Relaxed surfaces of MgSbPd6 (Fm-3m)

Miller indices refer to the conventional cell with roughly a = 7.9 Å. A slab's termination, or an adsorbate's site, needn't be the most stable one. Unless it was free, the lattice is the bulk crystal's, which may come from another functional.

A (111) slab with H added as an adsorbate (HMg6Pd36Sb6), relaxed in RPBE with the first 24 atoms held:
49
Lattice="0 9.9028 0 -8.5761 4.9514 0 0 0 21.3224" pbc="T T F"
Pd -1.428 0.825 5.929
Pd -2.859 3.302 5.929
Pd -7.148 5.776 5.929
Pd -4.287 5.776 5.929
Pd -1.431 5.776 5.929
Pd -5.717 8.254 5.929
Pd 0 8.254 5.929
Pd -7.146 10.727 5.929
Pd -4.289 10.727 5.929
Sb -5.717 3.301 6.036
Sb 0 3.301 6.036
Sb -2.859 8.252 6.036
Mg 0 0 8.244
Pd -4.288 2.476 8.244
Pd -1.429 2.476 8.244
Pd -5.717 4.951 8.244
Mg -2.859 4.951 8.244
Pd 0 4.951 8.244
Pd -7.147 7.427 8.244
Pd -4.288 7.427 8.244
Pd -1.429 7.427 8.244
Mg -5.717 9.903 8.244
Pd -2.859 9.903 8.244
Pd -7.147 12.379 8.244
Pd -0.003 1.66 10.558
Pd -7.138 4.121 10.557
Pd -4.295 4.118 10.558
Pd -1.423 4.118 10.558
Pd -2.859 6.612 10.557
Pd -7.156 9.072 10.557
Pd -4.278 9.076 10.558
Pd -1.439 9.076 10.558
Pd -5.714 11.563 10.558
Sb -2.859 1.65 10.67
Sb -5.717 6.602 10.693
Sb 0 6.602 10.693
Pd -1.435 0.829 12.927
Mg -5.71 3.297 12.905
Pd -2.859 3.294 12.927
Mg -0.007 3.297 12.905
Pd -7.146 5.77 12.886
Pd -4.283 5.78 12.886
Pd -1.435 5.78 12.886
Pd -5.723 8.255 12.886
Mg -2.859 8.261 12.905
Pd -7.147 10.722 12.886
Pd -4.282 10.732 12.927
Pd -8.571 13.207 12.886
H -2.859 1.65 13.795

A (111) slab with H added as an adsorbate (HMg6Pd36Sb6), relaxed in RPBE with the first 24 atoms held:
49
Lattice="0 9.9028 0 -8.5761 4.9514 0 0 0 21.3224" pbc="T T F"
Mg -5.717 3.301 5.904
Mg 0 3.301 5.904
Mg -2.859 8.252 5.904
Pd -1.436 0.829 5.953
Pd -2.859 3.294 5.953
Pd -7.14 5.78 5.953
Pd -4.294 5.78 5.953
Pd -1.423 5.78 5.953
Pd -5.717 8.245 5.953
Pd 0 8.245 5.953
Pd -7.153 10.732 5.953
Pd -4.282 10.732 5.953
Sb -2.859 1.65 8.244
Pd 0 1.65 8.244
Pd -7.147 4.126 8.244
Pd -4.288 4.126 8.244
Pd -1.429 4.126 8.244
Sb -5.717 6.602 8.244
Pd -2.859 6.602 8.244
Sb 0 6.602 8.244
Pd -7.147 9.078 8.244
Pd -4.288 9.078 8.244
Pd -1.429 9.078 8.244
Pd -5.717 11.553 8.244
Mg 0 0 10.648
Pd -4.275 2.468 10.572
Pd -1.437 2.471 10.589
Pd -5.717 4.961 10.589
Mg -2.859 4.951 10.6
Pd 0 4.966 10.572
Pd -7.139 7.423 10.589
Pd -4.301 7.42 10.572
Pd -1.421 7.422 10.589
Mg -5.717 9.903 10.6
Pd -2.859 9.912 10.589
Pd -7.155 12.374 10.589
Sb -5.702 3.292 12.782
Sb 0 3.319 12.782
Sb -2.874 8.244 12.782
Pd -2.861 3.303 12.89
Pd -4.285 5.777 12.89
Pd -1.43 5.774 12.89
Pd -5.716 8.255 12.89
Pd -7.146 10.725 12.89
Pd -4.291 10.729 12.89
Pd -1.432 0.827 12.973
Pd -7.144 5.778 12.973
Pd 0 8.249 12.973
H 0 0 13.763

A (111) slab with H added as an adsorbate (HMg6Pd36Sb6), relaxed in RPBE with the first 24 atoms held:
49
Lattice="0 9.9028 0 -8.5761 4.9514 0 0 0 21.3224" pbc="T T F"
Pd -1.428 0.825 5.929
Pd -2.859 3.302 5.929
Pd -7.148 5.776 5.929
Pd -4.287 5.776 5.929
Pd -1.431 5.776 5.929
Pd -5.717 8.254 5.929
Pd 0 8.254 5.929
Pd -7.146 10.727 5.929
Pd -4.289 10.727 5.929
Sb -5.717 3.301 6.036
Sb 0 3.301 6.036
Sb -2.859 8.252 6.036
Mg 0 0 8.244
Pd -4.288 2.476 8.244
Pd -1.429 2.476 8.244
Pd -5.717 4.951 8.244
Mg -2.859 4.951 8.244
Pd 0 4.951 8.244
Pd -7.147 7.427 8.244
Pd -4.288 7.427 8.244
Pd -1.429 7.427 8.244
Mg -5.717 9.903 8.244
Pd -2.859 9.903 8.244
Pd -7.147 12.379 8.244
Pd 0 1.655 10.57
Pd -7.143 4.124 10.57
Pd -4.306 4.127 10.556
Pd -1.421 4.11 10.556
Pd -2.849 6.617 10.556
Pd -7.155 9.061 10.556
Pd -4.27 9.079 10.556
Pd -1.433 9.075 10.57
Pd -5.727 11.569 10.556
Sb -2.873 1.659 10.69
Sb -5.703 6.61 10.69
Sb 0 6.585 10.69
Mg -5.712 3.298 12.92
Pd -2.866 3.311 12.897
Mg 0 3.308 12.92
Pd -4.276 5.778 12.897
Pd -1.434 5.765 12.897
Mg -2.864 8.249 12.92
Pd -5.71 8.262 12.897
Pd -7.142 10.717 12.897
Pd -4.3 10.73 12.897
Pd -1.458 0.842 12.957
Pd -7.118 5.793 12.957
Pd 0 8.22 12.957
H 0 0 13.618
